Relaxed structures: SrNi3B

In SrNi3B, every Ni atom was replaced by Co or Pd. Each began in the structure of SrNi3B, and the atoms and the lattice relaxed within its symmetry.

SrNi3B (Imma), relaxed in PBEsol (our DFT code):
{"group": "Imma", "cell": {"a": 4.96, "b": 7.339, "c": 7.897}, "sites": [["B", "4e", 0, 0.25, 0.1297], ["Ni", "4a", 0, 0, 0], ["Ni", "8g", 0.25, 0.0812, 0.25], ["Sr", "4e", 0, 0.25, 0.5755]]}

SrNi3B (Imma), relaxed in GAM (VASP):
{"group": "Imma", "cell": {"a": 5.096, "b": 7.387, "c": 8.131}, "sites": [["B", "4e", 0, 0.25, 0.1306], ["Ni", "4a", 0, 0, 0], ["Ni", "8g", 0.25, 0.0828, 0.25], ["Sr", "4e", 0, 0.25, 0.5686]]}

SrNi3B (Imma), relaxed in HSE06 (our DFT code):
{"group": "Imma", "cell": {"a": 5.027, "b": 7.25, "c": 8.068}, "sites": [["B", "4e", 0, 0.25, 0.1359], ["Ni", "4a", 0, 0, 0], ["Ni", "8g", 0.25, 0.0806, 0.25], ["Sr", "4e", 0, 0.25, 0.5717]]}

SrNi3B (Imma), relaxed in HISS (our DFT code):
{"group": "Imma", "cell": {"a": 5.021, "b": 7.164, "c": 8.095}, "sites": [["B", "4e", 0, 0.25, 0.1378], ["Ni", "4a", 0, 0, 0], ["Ni", "8g", 0.25, 0.0795, 0.25], ["Sr", "4e", 0, 0.25, 0.5707]]}

SrNi3B (Imma), relaxed in vdW-DF2 (SIESTA):
{"group": "Imma", "cell": {"a": 5.187, "b": 7.537, "c": 8.223}, "sites": [["B", "4e", 0, 0.25, 0.1332], ["Ni", "4a", 0, 0, 0], ["Ni", "8g", 0.25, 0.0804, 0.25], ["Sr", "4e", 0, 0.25, 0.5736]]}

SrCo3B (Imma), spin-polarized, relaxed in PBEsol (our DFT code):
{"group": "Imma", "cell": {"a": 4.999, "b": 7.669, "c": 7.468}, "sites": [["B", "4e", 0, 0.25, 0.0974], ["Co", "4a", 0, 0, 0], ["Co", "8g", 0.25, 0.0999, 0.25], ["Sr", "4e", 0, 0.25, 0.5952]]}

SrCo3B (Imma), spin-polarized, relaxed in GAM (VASP):
{"group": "Imma", "cell": {"a": 5.057, "b": 7.873, "c": 7.762}, "sites": [["B", "4e", 0, 0.25, 0.0938], ["Co", "4a", 0, 0, 0], ["Co", "8g", 0.25, 0.1042, 0.25], ["Sr", "4e", 0, 0.25, 0.5944]]}

SrCo3B (Imma), spin-polarized, relaxed in HISS (our DFT code) (doubtful):
{"group": "Imma", "cell": {"a": 4.945, "b": 8.347, "c": 8.338}, "sites": [["B", "4e", 0, 0.25, 0.1304], ["Co", "4a", 0, 0, 0], ["Co", "8g", 0.25, 0.0964, 0.25], ["Sr", "4e", 0, 0.25, 0.5756]]}

SrPd3B (Imma), relaxed in PBEsol (our DFT code):
{"group": "Imma", "cell": {"a": 5.42, "b": 7.189, "c": 9.108}, "sites": [["B", "4e", 0, 0.25, 0.8549], ["Pd", "4a", 0, 0, 0], ["Pd", "8g", 0.25, 0.0594, 0.75], ["Sr", "4e", 0, 0.25, 0.447]]}

SrPd3B (Imma), relaxed in GAM (VASP):
{"group": "Imma", "cell": {"a": 5.579, "b": 7.297, "c": 9.399}, "sites": [["B", "4e", 0, 0.25, 0.8543], ["Pd", "4a", 0, 0, 0], ["Pd", "8g", 0.25, 0.062, 0.75], ["Sr", "4e", 0, 0.25, 0.4548]]}

SrPd3B (Imma), relaxed in HSE06 (our DFT code):
{"group": "Imma", "cell": {"a": 5.48, "b": 7.232, "c": 9.221}, "sites": [["B", "4e", 0, 0.25, 0.8528], ["Pd", "4a", 0, 0, 0], ["Pd", "8g", 0.25, 0.0616, 0.75], ["Sr", "4e", 0, 0.25, 0.4452]]}

SrPd3B (Imma), relaxed in HISS (our DFT code):
{"group": "Imma", "cell": {"a": 5.479, "b": 7.204, "c": 9.237}, "sites": [["B", "4e", 0, 0.25, 0.8525], ["Pd", "4a", 0, 0, 0], ["Pd", "8g", 0.25, 0.0616, 0.75], ["Sr", "4e", 0, 0.25, 0.4445]]}

SrPd3B (Imma), relaxed in vdW-DF2 (SIESTA):
{"group": "Imma", "cell": {"a": 5.644, "b": 7.514, "c": 9.512}, "sites": [["B", "4e", 0, 0.25, 0.8548], ["Pd", "4a", 0, 0, 0], ["Pd", "8g", 0.25, 0.0604, 0.75], ["Sr", "4e", 0, 0.25, 0.4446]]}

SrPd3B (Imma), held on the lattice of SrNi3B, relaxed in r2SCAN (our DFT code):
{"group": "Imma", "cell": {"a": 4.99, "b": 7.414, "c": 7.917}, "sites": [["B", "4e", 0, 0.25, 0.1184], ["Pd", "4a", 0, 0, 0], ["Pd", "8g", 0.25, 0.0704, 0.25], ["Sr", "4e", 0, 0.25, 0.5763]]}

SrPd3B (Imma), held on the lattice of SrNi3B, relaxed in PBEsol (our DFT code):
{"group": "Imma", "cell": {"a": 4.96, "b": 7.339, "c": 7.897}, "sites": [["B", "4e", 0, 0.25, 0.1203], ["Pd", "4a", 0, 0, 0], ["Pd", "8g", 0.25, 0.0685, 0.25], ["Sr", "4e", 0, 0.25, 0.5744]]}

SrPd3B (Imma), held on the lattice of SrNi3B, relaxed in GAM (VASP):
{"group": "Imma", "cell": {"a": 5.096, "b": 7.384, "c": 8.133}, "sites": [["B", "4e", 0, 0.25, 0.1252], ["Pd", "4a", 0, 0, 0], ["Pd", "8g", 0.25, 0.0687, 0.25], ["Sr", "4e", 0, 0.25, 0.5656]]}

SrPd3B (Imma), held on the lattice of SrNi3B, relaxed in HISS (our DFT code):
{"group": "Imma", "cell": {"a": 5.021, "b": 7.164, "c": 8.095}, "sites": [["B", "4e", 0, 0.25, 0.1304], ["Pd", "4a", 0, 0, 0], ["Pd", "8g", 0.25, 0.0627, 0.25], ["Sr", "4e", 0, 0.25, 0.5664]]}
